Relaxed structures: Pm-3m ThTe(110) on P63/mmc Hf(0001)

5 cells of ThTe(110) on 12 of Hf(0001), with [1-12] along [11-20]; the film is strained by +1.2% and −0.9% in the plane and −0.1% along its normal. The learned potential PET-MAD placed the film on the substrate, for up to three pairs of terminations. DFT then relaxed up to 6 Å on each side of the interface, with the rest of the substrate held and the rest of the film rigid, and the same atoms of each slab alone.

The interface (60 Hf, 25 Te and 25 Th atoms), relaxed in r2SCAN+rVV10:
110
Lattice="-9.5482 0 0 3.1827 -11.0253 0 0 0 38.4" pbc="T T F"
Hf -4.778 -10.107 7.341
Hf -1.595 -10.107 7.341
Hf 1.588 -10.107 7.341
Hf -6.369 -7.35 7.341
Hf -3.186 -7.35 7.341
Hf -0.003 -7.35 7.341
Hf -7.96 -4.594 7.341
Hf -4.778 -4.594 7.341
Hf -1.595 -4.594 7.341
Hf -6.369 -1.838 7.341
Hf -3.186 -1.838 7.341
Hf -0.003 -1.838 7.341
Hf -6.366 -9.189 9.762
Hf -3.183 -9.189 9.762
Hf -0.001 -9.189 9.762
Hf -4.775 -6.433 9.762
Hf -1.592 -6.433 9.762
Hf 1.591 -6.433 9.762
Hf -6.366 -3.676 9.762
Hf -3.183 -3.676 9.762
Hf -0.001 -3.676 9.762
Hf -7.957 -0.92 9.762
Hf -4.775 -0.92 9.762
Hf -1.592 -0.92 9.762
Hf -4.774 -10.107 12.325
Hf -1.591 -10.107 12.325
Hf 1.591 -10.107 12.325
Hf -6.365 -7.35 12.325
Hf -3.183 -7.35 12.325
Hf 0 -7.35 12.325
Hf -7.957 -4.594 12.325
Hf -4.774 -4.594 12.325
Hf -1.591 -4.594 12.325
Hf -6.365 -1.837 12.325
Hf -3.183 -1.837 12.325
Hf 0 -1.837 12.325
Hf -6.321 -9.199 14.834
Hf -0.023 -9.133 14.816
Hf -1.582 -6.525 14.804
Hf -4.747 -6.405 14.802
Hf -3.272 -3.612 14.817
Hf 0.065 -3.624 14.752
Hf -4.741 -0.917 14.838
Hf -3.236 -9.217 14.903
Hf 1.546 -6.425 14.912
Hf -6.366 -3.706 14.894
Hf -1.636 -0.995 14.898
Hf -7.988 -0.89 14.886
Hf -1.58 -4.595 16.937
Hf 1.564 -10.041 17.128
Hf -1.538 -10.118 17.214
Hf -6.322 -7.372 17.252
Hf -3.199 -7.309 17.287
Hf -4.71 -4.692 17.311
Hf -8.065 -4.511 17.321
Hf -0.022 -1.924 17.312
Hf -6.346 -1.821 17.288
Hf 0.029 -7.326 17.436
Hf -4.801 -10.096 17.501
Hf -3.209 -1.868 17.457
Te -1.632 -7.99 19.942
Th -1.583 -4.647 19.914
Te 1.6 -5.847 20.003
Te -4.786 -3.482 20.018
Th 1.618 -9.123 20.116
Te -1.579 -1.367 20.057
Th -4.787 -6.882 20.157
Th -7.958 -2.442 20.186
Th -4.813 -0.228 20.18
Te -4.783 -10.18 20.368
Th -0.007 -6.872 22.782
Te -3.175 -5.752 22.833
Th -6.378 -4.67 22.815
Te -0.017 -3.585 22.841
Th -3.19 -2.464 22.797
Te -0.004 -10.175 22.877
Th -3.177 -9.059 22.868
Te -6.405 -7.972 22.884
Te -6.351 -1.362 22.901
Th -0.022 -0.274 22.868
Te -4.781 -10.183 25.543
Th 1.585 -9.081 25.543
Te -1.598 -7.978 25.543
Th -4.781 -6.875 25.543
Te 1.585 -5.773 25.543
Th -1.598 -4.67 25.543
Te -4.781 -3.568 25.543
Th -7.963 -2.465 25.543
Te -1.598 -1.363 25.543
Th -4.781 -0.26 25.543
Te -0.012 -10.181 28.217
Te -6.378 -7.976 28.217
Te -3.195 -5.771 28.217
Te -0.012 -3.566 28.217
Te -6.378 -1.361 28.217
Th -3.192 -9.077 28.274
Th -0.009 -6.872 28.274
Th -6.375 -4.667 28.274
Th -3.192 -2.462 28.274
Th -0.009 -0.257 28.274
Th 1.574 -9.076 30.748
Th -4.791 -6.871 30.748
Th -1.609 -4.666 30.748
Th -7.974 -2.461 30.748
Th -4.791 -0.256 30.748
Te -4.788 -10.179 31.089
Te -1.606 -7.974 31.089
Te 1.577 -5.769 31.089
Te -4.788 -3.564 31.089
Te -1.606 -1.359 31.089

The strained slab of Pm-3m ThTe(110) alone (25 Te and 25 Th atoms), relaxed in r2SCAN+rVV10:
50
Lattice="-9.5482 0 0 3.1827 -11.0253 0 0 0 25.6" pbc="T T F"
Te -4.787 -10.169 7.28
Te -1.604 -7.963 7.28
Te 1.578 -5.758 7.28
Te -4.787 -3.553 7.28
Te -1.604 -1.348 7.28
Th 1.578 -9.065 7.543
Th -4.788 -6.86 7.543
Th -1.605 -4.655 7.543
Th -7.971 -2.45 7.543
Th -4.788 -0.245 7.543
Th -3.196 -9.067 10.046
Th -0.013 -6.862 10.046
Th -6.378 -4.657 10.046
Th -3.195 -2.452 10.046
Th -0.013 -0.246 10.046
Te -0.013 -10.169 10.093
Te -6.378 -7.964 10.093
Te -3.195 -5.759 10.093
Te -0.012 -3.554 10.093
Te -6.378 -1.349 10.093
Te -4.785 -10.17 12.8
Th 1.58 -9.068 12.8
Te -1.603 -7.965 12.8
Th -4.785 -6.862 12.8
Te 1.58 -5.76 12.8
Th -1.603 -4.657 12.8
Te -4.785 -3.555 12.8
Th -7.968 -2.452 12.8
Te -1.603 -1.35 12.8
Th -4.785 -0.247 12.8
Te -0.017 -10.168 15.474
Th -3.196 -9.065 15.531
Te -6.382 -7.963 15.474
Th -0.014 -6.859 15.531
Te -3.2 -5.758 15.474
Th -6.379 -4.654 15.531
Te -0.017 -3.553 15.474
Th -3.196 -2.449 15.531
Te -6.382 -1.348 15.474
Th -0.014 -0.244 15.531
Th 1.569 -9.063 18.005
Th -4.796 -6.858 18.005
Th -1.613 -4.653 18.005
Th -7.979 -2.448 18.005
Th -4.796 -0.243 18.005
Te -4.793 -10.166 18.346
Te -1.61 -7.961 18.346
Te 1.572 -5.756 18.346
Te -4.793 -3.551 18.346
Te -1.61 -1.346 18.346
